Relaxed point defects in LaAl4 (Imma)

Each is one defect in a periodic cell, named by the atoms that it adds and removes. Nearby atoms may have rearranged, and its site needn't be the most stable one. Unless it was free, the lattice is the bulk crystal's, which may come from another functional.

One interstitial H atom (Al16HLa4), relaxed in r2SCAN with the lattice free:
21
Lattice="2.2484 10.052 6.93 0.0139 -13.4058 -13.8601 -0.0278 26.8116 13.8601" pbc="T T T"
Al 0.034 -9.756 -11.116
La 0.096 -5.059 -8.569
La 0.002 -1.711 -5.376
Al 0.087 1.653 -5.34
Al 0.012 6.964 -2.743
H -0.012 11.694 -0.431
Al -0.009 9.689 -0.203
Al -0.002 3.437 0.004
Al 2.166 4.976 1.59
Al 0.01 13.014 2.583
Al 2.225 10.418 4.042
Al 2.226 13.071 4.187
Al -0.012 11.694 5.237
Al -0.019 18.397 5.282
Al 2.248 10.346 6.727
Al 2.24 16.598 6.934
La -0.019 18.397 8.499
Al 2.215 20.427 9.514
Al 2.219 16.385 9.674
Al 0 23.023 10.972
La 2.143 25.094 12.221
